Relaxed structures: amorphous Si0.7Hf0.3O1.71N0.19 on 4H-SiC

The learned potential PET-MAD made the insulator by melting and quenching. DFT then relaxed each cell, the stacks only partly.

A periodic stack with two interfaces, and hydrogen caps where the channel is cut (C120H24Hf11N8O72Si145), relaxed in r2SCAN:
380
Lattice="9.2284 5.328 0 -9.2284 5.328 0 0 0 46.0318" pbc="T T T"
Si 0.014 0.08 0.035
Si -1.523 2.668 0.005
Si -0.042 5.407 0.007
Si -1.496 8.037 0.047
Si 1.547 2.701 0.103
Si -6.187 5.267 0.108
Si 1.554 7.922 0.125
C 4.627 4.415 0.503
C -3.059 7.115 0.539
C -4.612 4.446 0.627
C -1.569 4.462 0.579
C 1.533 4.495 0.598
C 7.713 4.474 0.62
C -6.162 7.078 0.643
C 3.134 7.089 0.605
C 6.183 7.074 0.618
C 0.01 1.813 0.704
C -0.013 7.129 0.737
C 1.503 9.739 0.655
Si -0.004 1.78 2.547
Si -4.607 4.44 2.51
Si -1.548 4.445 2.489
Si 4.619 4.436 2.454
Si 7.694 4.45 2.51
Si 1.537 4.457 2.499
Si -6.151 7.099 2.524
Si -3.072 7.102 2.479
Si 3.095 7.094 2.5
Si 6.159 7.091 2.494
Si 1.526 9.762 2.539
Si -0.005 7.107 2.564
C -1.538 0.888 3.142
C 1.538 0.888 3.142
C -6.152 3.552 3.142
C -3.076 3.552 3.142
C 0 3.552 3.142
C 3.076 3.552 3.142
C 6.152 3.552 3.142
C -4.614 6.216 3.142
C -1.538 6.216 3.142
C 1.538 6.216 3.142
C 4.614 6.216 3.142
C 0 8.88 3.142
Si -1.538 0.888 5.036
Si 1.538 0.888 5.036
Si -6.152 3.552 5.036
Si -3.076 3.552 5.036
Si 0 3.552 5.036
Si 3.076 3.552 5.036
Si 6.152 3.552 5.036
Si -4.614 6.216 5.036
Si -1.538 6.216 5.036
Si 1.538 6.216 5.036
Si 4.614 6.216 5.036
Si 0 8.88 5.036
C -3.076 1.776 5.666
C 0 1.776 5.666
C 3.076 1.776 5.666
C -7.69 4.44 5.666
C -4.614 4.44 5.666
C -1.538 4.44 5.666
C 1.538 4.44 5.666
C 4.614 4.44 5.666
C 7.69 4.44 5.666
C -3.076 7.104 5.666
C 0 7.104 5.666
C 3.076 7.104 5.666
Si -3.076 1.776 7.554
Si 0 1.776 7.554
Si 3.076 1.776 7.554
Si -7.69 4.44 7.554
Si -4.614 4.44 7.554
Si -1.538 4.44 7.554
Si 1.538 4.44 7.554
Si 4.614 4.44 7.554
Si 7.69 4.44 7.554
Si -3.076 7.104 7.554
Si 0 7.104 7.554
Si 3.076 7.104 7.554
C 0 0 8.178
C -4.614 2.664 8.178
C -1.538 2.664 8.178
C 1.538 2.664 8.178
C 4.614 2.664 8.178
C -6.152 5.328 8.178
C -3.076 5.328 8.178
C 0 5.328 8.178
C 3.076 5.328 8.178
C 6.152 5.328 8.178
C -1.538 7.992 8.178
C 1.538 7.992 8.178
Si 0 0 10.071
Si -4.614 2.664 10.071
Si -1.538 2.664 10.071
Si 1.538 2.664 10.071
Si 4.614 2.664 10.071
Si -6.152 5.328 10.071
Si -3.076 5.328 10.071
Si 0 5.328 10.071
Si 3.076 5.328 10.071
Si 6.152 5.328 10.071
Si -1.538 7.992 10.071
Si 1.538 7.992 10.071
C -3.076 1.776 10.702
C 0 1.776 10.702
C 3.076 1.776 10.702
C -7.69 4.44 10.702
C -4.614 4.44 10.702
C -1.538 4.44 10.702
C 1.538 4.44 10.702
C 4.614 4.44 10.702
C 7.69 4.44 10.702
C -3.076 7.104 10.702
C 0 7.104 10.702
C 3.076 7.104 10.702
H -3.076 1.776 11.772
H 0 1.776 11.772
H 3.076 1.776 11.772
H -7.69 4.44 11.772
H -4.614 4.44 11.772
H -1.538 4.44 11.772
H 1.538 4.44 11.772
H 4.614 4.44 11.772
H 7.69 4.44 11.772
H -3.076 7.104 11.772
H 0 7.104 11.772
H 3.076 7.104 11.772
H -3.076 1.776 15.632
H 0 1.776 15.632
H 3.076 1.776 15.632
H -7.69 4.44 15.632
H -4.614 4.44 15.632
H -1.538 4.44 15.632
H 1.538 4.44 15.632
H 4.614 4.44 15.632
H 7.69 4.44 15.632
H -3.076 7.104 15.632
H 0 7.104 15.632
H 3.076 7.104 15.632
C -3.076 1.776 16.702
C 0 1.776 16.702
C 3.076 1.776 16.702
C -7.69 4.44 16.702
C -4.614 4.44 16.702
C -1.538 4.44 16.702
C 1.538 4.44 16.702
C 4.614 4.44 16.702
C 7.69 4.44 16.702
C -3.076 7.104 16.702
C 0 7.104 16.702
C 3.076 7.104 16.702
Si 0 0 17.333
Si -4.614 2.664 17.333
Si -1.538 2.664 17.333
Si 1.538 2.664 17.333
Si 4.614 2.664 17.333
Si -6.152 5.328 17.333
Si -3.076 5.328 17.333
Si 0 5.328 17.333
Si 3.076 5.328 17.333
Si 6.152 5.328 17.333
Si -1.538 7.992 17.333
Si 1.538 7.992 17.333
C 0 0 19.227
C -4.614 2.664 19.227
C -1.538 2.664 19.227
C 1.538 2.664 19.227
C 4.614 2.664 19.227
C -6.152 5.328 19.227
C -3.076 5.328 19.227
C 0 5.328 19.227
C 3.076 5.328 19.227
C 6.152 5.328 19.227
C -1.538 7.992 19.227
C 1.538 7.992 19.227
Si -3.076 1.776 19.85
Si 0 1.776 19.85
Si 3.076 1.776 19.85
Si -7.69 4.44 19.85
Si -4.614 4.44 19.85
Si -1.538 4.44 19.85
Si 1.538 4.44 19.85
Si 4.614 4.44 19.85
Si 7.69 4.44 19.85
Si -3.076 7.104 19.85
Si 0 7.104 19.85
Si 3.076 7.104 19.85
C -3.076 1.776 21.738
C 0 1.776 21.738
C 3.076 1.776 21.738
C -7.69 4.44 21.738
C -4.614 4.44 21.738
C -1.538 4.44 21.738
C 1.538 4.44 21.738
C 4.614 4.44 21.738
C 7.69 4.44 21.738
C -3.076 7.104 21.738
C 0 7.104 21.738
C 3.076 7.104 21.738
Si -1.538 0.888 22.369
Si 1.538 0.888 22.369
Si -6.152 3.552 22.369
Si -3.076 3.552 22.369
Si 0 3.552 22.369
Si 3.076 3.552 22.369
Si 6.152 3.552 22.369
Si -4.614 6.216 22.369
Si -1.538 6.216 22.369
Si 1.538 6.216 22.369
Si 4.614 6.216 22.369
Si 0 8.88 22.369
C -1.538 0.888 24.262
C 1.538 0.888 24.262
C -6.152 3.552 24.262
C -3.076 3.552 24.262
C 0 3.552 24.262
C 3.076 3.552 24.262
C 6.152 3.552 24.262
C -4.614 6.216 24.262
C -1.538 6.216 24.262
C 1.538 6.216 24.262
C 4.614 6.216 24.262
C 0 8.88 24.262
Si 1.538 4.431 24.848
Si -0.006 1.778 24.916
Si -4.618 4.427 24.907
Si -1.546 4.447 24.888
Si 4.617 4.435 24.851
Si -6.145 7.1 24.878
Si -3.076 7.099 24.872
Si 0.002 7.106 24.895
Si 3.069 7.106 24.862
Si 6.148 7.1 24.907
Si -1.528 9.771 24.905
Si 1.527 9.762 24.944
C 1.54 4.412 26.696
C 4.62 4.427 26.711
C -3.081 7.093 26.741
C 3.05 7.083 26.72
C -0.022 1.802 26.838
C -4.638 4.391 26.815
C -1.569 4.469 26.774
C -6.137 7.087 26.755
C 0 7.093 26.809
C 6.133 7.089 26.834
C -1.518 9.773 26.807
C 1.504 9.753 26.939
Si 0.026 5.281 27.342
Si 3.069 5.284 27.263
Si -4.6 7.993 27.321
Si -1.58 2.72 27.42
Si 1.563 2.672 27.37
Si -3.135 5.335 27.418
Si 6.146 5.296 27.377
Si 4.558 7.929 27.433
Si -1.55 7.974 27.396
Si -6.147 5.322 27.451
Si 1.547 7.923 27.46
Si -0.042 0.06 27.56
O 0.188 5.244 28.945
O 3.111 5.322 28.892
O 1.77 2.702 28.974
O 4.781 2.78 29.014
O -1.763 2.937 29.01
O 6.13 5.041 29.009
O -3.384 5.465 29.027
O -6.102 5.474 29.061
O 4.281 7.679 29.065
N -1.686 7.966 29.135
O -0.179 0.29 29.214
O 1.679 7.549 29.173
Si 3.095 6.734 29.674
Si -3.053 8.872 29.653
Hf 2.962 1.762 30.202
Hf -0.489 6.615 30.164
Si -1.862 3.384 30.574
Si -3.349 5.215 30.652
Si -0.094 0.856 30.763
N -1.639 5.103 30.947
O -3.489 3.587 30.954
O 1.432 1.141 31.198
O -0.979 2.179 31.204
O 6.101 3.634 31.243
O 3.131 6.212 31.221
O 3.404 3.393 31.427
O -4.354 6.337 31.372
O 8.634 5.011 31.788
O -0.012 7.309 31.919
Si 3.022 4.835 32.143
O 1.447 4.732 32.59
Hf -4.07 8.079 32.675
Si -0.744 7.319 33.344
N 4.129 4.64 33.441
O -2.358 7.38 33.355
Si -0.395 10.368 33.386
Si 0.62 4.674 33.987
O -8.198 5.517 34.03
O -0.24 8.777 33.96
O -0.146 6.087 34.231
O 7.821 5.896 34.267
O -0.207 3.393 34.394
O 4.434 2.67 34.959
Si 3.703 4.198 34.983
O 1.932 4.614 35.073
O -6.071 3.589 35.281
Hf -0.178 1.674 35.518
Hf 1.264 9.377 35.507
O -4.223 5.515 35.77
Si -4.923 4.114 36.309
Si -4.135 7.068 36.276
O -7.982 5.729 36.502
O -2.676 7.689 36.538
O 3.628 4.597 36.578
O -0.062 8.456 36.629
O -3.842 3.022 36.699
Si 1.985 4.382 36.815
O 1.487 2.87 36.92
N -1.358 1.499 37.038
O -5.17 7.194 37.473
Si -1.381 8.1 37.526
O -5.886 4.444 37.656
O 1.136 5.417 37.66
Hf -6.935 6.583 38.098
Hf -2.646 2.819 38.296
O -1.094 4.062 38.259
O -1.071 6.726 38.313
Si 8.008 5.791 38.378
N -1.71 9.439 38.526
Si -0.258 5.374 38.618
O 0.321 0.844 38.989
O -3.806 4.285 39.182
Si -5.404 4.266 39.288
N 6.648 6.301 39.345
O 4.836 3.925 39.541
O 2.457 2.659 39.808
Si 6.319 4.63 39.769
O -6.424 5.444 39.769
O 0.214 5.377 40.142
O 3.487 8.218 40.087
Si 3.827 3.205 40.624
Hf 1.028 1.202 40.915
O 6.623 4.138 41.301
O -4.803 7.24 41.432
O 8.733 5.599 41.604
Si 4.154 7.968 41.581
O -3.541 2.156 41.736
Si -0.198 5.388 41.715
O 3.526 4.318 41.763
O -1.502 4.495 41.991
O 0.461 2.532 42.223
O -4.839 4.181 42.208
O -0.487 6.923 42.218
O 3.137 6.912 42.257
O -7.028 5.734 42.37
O 1.213 5.102 42.475
Si 2.773 5.389 42.708
Hf 7.717 4.51 42.876
O 0.583 8.961 42.876
Hf -4.971 6.1 43.021
Hf -2.844 3.459 43.097
Si -7.774 4.853 43.53
Si 0.083 7.332 43.699
Si 0.148 2.153 43.757
O -3.321 5.285 44.246
N 0.177 0.388 44.299
N -1.342 2.682 44.327
O 3.119 5.246 44.292
O 6.443 5.197 44.29
O -4.264 2.717 44.423
O -4.796 7.581 44.351
O -1.232 8.181 44.399
O 1.48 2.707 44.509
O -6.362 5.01 44.473
O -0.215 5.828 44.473
O 1.483 7.674 44.547
Si -3.112 5.335 45.928
Si 3.092 5.324 45.925
Si 6.197 5.318 45.909
Si -4.643 7.934 45.942
Si -4.545 2.66 45.995

A periodic stack with two interfaces, and hydrogen caps where the channel is cut (C120H24Hf11N8O72Si145), relaxed in r2SCAN:
380
Lattice="9.2284 5.328 0 -9.2284 5.328 0 0 0 45.9972" pbc="T T T"
Si 3.114 5.329 0.01
Si -4.547 7.964 -0.001
Si -1.509 7.986 0.139
Si 1.56 7.958 0.133
Si 0.005 10.626 0.067
C -1.528 4.418 0.525
C 1.538 4.438 0.507
C -6.138 7.095 0.514
C -3.056 1.771 0.586
C 0.023 1.758 0.64
C -4.63 4.449 0.618
C 4.624 4.414 0.642
C 3.143 7.107 0.629
C 7.676 4.448 0.659
C -3.048 7.063 0.661
C 0.008 7.091 0.698
C 1.533 9.747 0.677
Si 0.004 1.776 2.51
Si 3.077 1.777 2.472
Si -4.62 4.44 2.509
Si -1.533 4.435 2.47
Si 1.534 4.436 2.463
Si 4.616 4.434 2.517
Si 7.684 4.447 2.536
Si -3.073 7.09 2.532
Si -0.002 7.096 2.548
Si 3.097 7.106 2.518
Si 6.156 7.101 2.498
Si 1.537 9.767 2.541
C -1.538 0.888 3.142
C 1.538 0.888 3.142
C -6.152 3.552 3.142
C -3.076 3.552 3.142
C 0 3.552 3.142
C 3.076 3.552 3.142
C 6.152 3.552 3.142
C -4.614 6.216 3.142
C -1.538 6.216 3.142
C 1.538 6.216 3.142
C 4.614 6.216 3.142
C 0 8.88 3.142
Si -1.538 0.888 5.036
Si 1.538 0.888 5.036
Si -6.152 3.552 5.036
Si -3.076 3.552 5.036
Si 0 3.552 5.036
Si 3.076 3.552 5.036
Si 6.152 3.552 5.036
Si -4.614 6.216 5.036
Si -1.538 6.216 5.036
Si 1.538 6.216 5.036
Si 4.614 6.216 5.036
Si 0 8.88 5.036
C -3.076 1.776 5.666
C 0 1.776 5.666
C 3.076 1.776 5.666
C -7.69 4.44 5.666
C -4.614 4.44 5.666
C -1.538 4.44 5.666
C 1.538 4.44 5.666
C 4.614 4.44 5.666
C 7.69 4.44 5.666
C -3.076 7.104 5.666
C 0 7.104 5.666
C 3.076 7.104 5.666
Si -3.076 1.776 7.554
Si 0 1.776 7.554
Si 3.076 1.776 7.554
Si -7.69 4.44 7.554
Si -4.614 4.44 7.554
Si -1.538 4.44 7.554
Si 1.538 4.44 7.554
Si 4.614 4.44 7.554
Si 7.69 4.44 7.554
Si -3.076 7.104 7.554
Si 0 7.104 7.554
Si 3.076 7.104 7.554
C 0 0 8.178
C -4.614 2.664 8.178
C -1.538 2.664 8.178
C 1.538 2.664 8.178
C 4.614 2.664 8.178
C -6.152 5.328 8.178
C -3.076 5.328 8.178
C 0 5.328 8.178
C 3.076 5.328 8.178
C 6.152 5.328 8.178
C -1.538 7.992 8.178
C 1.538 7.992 8.178
Si 0 0 10.071
Si -4.614 2.664 10.071
Si -1.538 2.664 10.071
Si 1.538 2.664 10.071
Si 4.614 2.664 10.071
Si -6.152 5.328 10.071
Si -3.076 5.328 10.071
Si 0 5.328 10.071
Si 3.076 5.328 10.071
Si 6.152 5.328 10.071
Si -1.538 7.992 10.071
Si 1.538 7.992 10.071
C -3.076 1.776 10.702
C 0 1.776 10.702
C 3.076 1.776 10.702
C -7.69 4.44 10.702
C -4.614 4.44 10.702
C -1.538 4.44 10.702
C 1.538 4.44 10.702
C 4.614 4.44 10.702
C 7.69 4.44 10.702
C -3.076 7.104 10.702
C 0 7.104 10.702
C 3.076 7.104 10.702
H -3.076 1.776 11.772
H 0 1.776 11.772
H 3.076 1.776 11.772
H -7.69 4.44 11.772
H -4.614 4.44 11.772
H -1.538 4.44 11.772
H 1.538 4.44 11.772
H 4.614 4.44 11.772
H 7.69 4.44 11.772
H -3.076 7.104 11.772
H 0 7.104 11.772
H 3.076 7.104 11.772
H -3.076 1.776 15.632
H 0 1.776 15.632
H 3.076 1.776 15.632
H -7.69 4.44 15.632
H -4.614 4.44 15.632
H -1.538 4.44 15.632
H 1.538 4.44 15.632
H 4.614 4.44 15.632
H 7.69 4.44 15.632
H -3.076 7.104 15.632
H 0 7.104 15.632
H 3.076 7.104 15.632
C -3.076 1.776 16.702
C 0 1.776 16.702
C 3.076 1.776 16.702
C -7.69 4.44 16.702
C -4.614 4.44 16.702
C -1.538 4.44 16.702
C 1.538 4.44 16.702
C 4.614 4.44 16.702
C 7.69 4.44 16.702
C -3.076 7.104 16.702
C 0 7.104 16.702
C 3.076 7.104 16.702
Si 0 0 17.333
Si -4.614 2.664 17.333
Si -1.538 2.664 17.333
Si 1.538 2.664 17.333
Si 4.614 2.664 17.333
Si -6.152 5.328 17.333
Si -3.076 5.328 17.333
Si 0 5.328 17.333
Si 3.076 5.328 17.333
Si 6.152 5.328 17.333
Si -1.538 7.992 17.333
Si 1.538 7.992 17.333
C 0 0 19.227
C -4.614 2.664 19.227
C -1.538 2.664 19.227
C 1.538 2.664 19.227
C 4.614 2.664 19.227
C -6.152 5.328 19.227
C -3.076 5.328 19.227
C 0 5.328 19.227
C 3.076 5.328 19.227
C 6.152 5.328 19.227
C -1.538 7.992 19.227
C 1.538 7.992 19.227
Si -3.076 1.776 19.85
Si 0 1.776 19.85
Si 3.076 1.776 19.85
Si -7.69 4.44 19.85
Si -4.614 4.44 19.85
Si -1.538 4.44 19.85
Si 1.538 4.44 19.85
Si 4.614 4.44 19.85
Si 7.69 4.44 19.85
Si -3.076 7.104 19.85
Si 0 7.104 19.85
Si 3.076 7.104 19.85
C -3.076 1.776 21.738
C 0 1.776 21.738
C 3.076 1.776 21.738
C -7.69 4.44 21.738
C -4.614 4.44 21.738
C -1.538 4.44 21.738
C 1.538 4.44 21.738
C 4.614 4.44 21.738
C 7.69 4.44 21.738
C -3.076 7.104 21.738
C 0 7.104 21.738
C 3.076 7.104 21.738
Si -1.538 0.888 22.369
Si 1.538 0.888 22.369
Si -6.152 3.552 22.369
Si -3.076 3.552 22.369
Si 0 3.552 22.369
Si 3.076 3.552 22.369
Si 6.152 3.552 22.369
Si -4.614 6.216 22.369
Si -1.538 6.216 22.369
Si 1.538 6.216 22.369
Si 4.614 6.216 22.369
Si 0 8.88 22.369
C -1.538 0.888 24.262
C 1.538 0.888 24.262
C -6.152 3.552 24.262
C -3.076 3.552 24.262
C 0 3.552 24.262
C 3.076 3.552 24.262
C 6.152 3.552 24.262
C -4.614 6.216 24.262
C -1.538 6.216 24.262
C 1.538 6.216 24.262
C 4.614 6.216 24.262
C 0 8.88 24.262
Si -3.079 1.782 24.885
Si 0 1.781 24.916
Si -4.613 4.447 24.89
Si -1.535 4.441 24.87
Si 1.536 4.429 24.891
Si 4.607 4.441 24.905
Si -7.697 4.456 24.927
Si -6.146 7.092 24.914
Si -3.073 7.107 24.892
Si -0.018 7.106 24.881
Si 3.072 7.098 24.858
Si -1.536 9.765 24.906
C -1.535 4.466 26.736
C 3.044 7.107 26.71
C -3.101 1.806 26.759
C -0.004 1.806 26.811
C 1.53 4.415 26.779
C 4.583 4.449 26.843
C 7.673 4.444 26.791
C -4.606 4.452 26.783
C -6.13 7.079 26.834
C -3.077 7.116 26.766
C -0.049 7.118 26.755
C -7.718 4.485 26.921
Si -0.013 5.33 27.331
Si 1.494 7.992 27.311
Si 4.562 7.996 27.341
Si -1.554 2.736 27.416
Si -3.044 5.349 27.382
Si 3.025 5.353 27.395
Si 6.132 5.356 27.359
Si -4.583 7.98 27.421
Si -0.096 0.066 27.508
Si 1.559 2.64 27.476
Si -6.107 5.305 27.485
Si -1.583 8.007 27.495
O 1.419 7.785 28.93
O 4.254 8.053 28.948
O -2.876 5.339 28.988
O 0.116 5.41 29.003
O 2.751 5.509 29.04
O 6.215 5.506 28.99
O -0.45 0.289 29.133
O 1.794 2.513 29.099
N -1.642 2.757 29.12
O -4.493 7.904 29.071
O -1.735 8.024 29.123
O -5.879 5.205 29.252
Si 1.399 6.28 29.527
Si -1.81 1.141 29.616
Si -5.314 3.784 30.113
Hf 3.223 1.941 30.391
Hf -2.178 4.368 30.554
Hf -3.024 8.054 30.722
O -3.994 3.818 31.006
O 1.21 6.589 31.096
O 6.821 6.681 31.095
O 2.71 8.711 31.113
O 4.262 3.554 31.278
N -4.023 6.474 31.456
O -1.241 5.814 31.615
Si 1.574 7.971 31.956
O 2.049 4.38 32.086
O 0.281 8.899 32.126
N 6.874 4.275 32.173
O -6.488 6.631 32.194
O -0.803 3.386 32.292
Si 6.126 5.835 32.31
O 4.499 5.807 32.386
Si 3.608 4.432 32.488
O -0.242 0.731 32.721
Hf 0.336 5.172 32.671
Si -5.04 6.054 32.737
Si -0.8 9.845 32.872
Si -1.033 2.065 33.247
O -5.301 4.537 33.297
O 1.744 7.163 33.341
O -2.553 1.49 33.515
O 3.695 3.956 34.059
O -4.711 6.666 34.275
O -0.883 9.595 34.489
O -0.453 2.515 34.688
N 0.643 5.107 34.736
O -2.88 4.321 34.923
Hf -4.916 4.472 35.193
Hf 1.917 6.92 35.388
Hf 3.656 2.615 35.486
Si 0.332 3.663 35.506
O 3.553 8.074 35.45
O 0.741 8.288 36.009
Si -0.351 9.453 36
O -1.882 6.534 36.144
Si -2.18 4.941 36.207
O -6.263 5.959 36.282
N 1.53 2.816 36.398
O -8.911 5.508 36.57
O -4.049 8.095 36.691
O -0.859 4.047 36.815
Si 1.556 1.156 36.98
O -1.574 9.005 37.001
Si -2.531 7.703 37.114
O -3.509 4.845 37.221
O 2.292 6.237 37.223
Hf 0.325 3.266 38.573
N 1.444 1.531 38.691
Si -3.579 5.476 38.743
Si 1.64 6.266 38.667
O 0.075 6.749 38.654
N -2.603 6.927 38.697
O 1.446 4.675 39.057
O -5.131 5.487 39.139
O -2.875 4.372 39.67
Si -1.157 7.055 39.65
O 2.427 7.184 39.787
Hf -6.41 6.504 40.154
O -0.827 8.534 40.241
O 6.12 4.492 40.263
O 3.572 5.123 40.302
O 4.08 2.612 40.389
O -0.647 3.349 40.352
Si 4.644 4.059 40.785
Si -1.801 4.371 40.876
O -1.249 5.952 40.903
Si 2.918 6.364 41.128
Si -1.719 9.602 41.107
O 8.229 5.587 41.67
O -7.212 6.058 41.977
O 1.573 6.109 41.978
O -2.544 3.896 42.232
O 4.136 6.683 42.22
O -5.071 4.489 42.336
O -2.193 8.562 42.295
O 1.55 8.895 42.344
O 4.635 4.164 42.417
Si -6.65 4.708 42.809
Hf 0.445 7.261 43.105
Hf -0.076 1.408 43.203
Si -3.791 4.096 43.299
Si 4.535 5.531 43.347
Si -2.91 8.816 43.739
O 1.332 2.446 44.247
N 6.027 5.165 44.214
O -1.391 2.397 44.298
O -4.289 2.867 44.302
O -3.266 5.253 44.32
O -0.069 5.692 44.289
O -6.398 5.13 44.359
O 3.298 5.428 44.375
O -4.168 7.973 44.381
O -0.008 10.593 44.413
O 1.564 7.832 44.536
O -1.548 8.121 44.482
Si -1.493 2.611 45.931
Si 1.52 2.632 45.865
Si -0.007 5.375 45.891
Si -4.553 2.705 45.964
Si -6.198 5.287 45.975
Si -3.091 5.31 45.97
Si 6.142 5.326 45.982
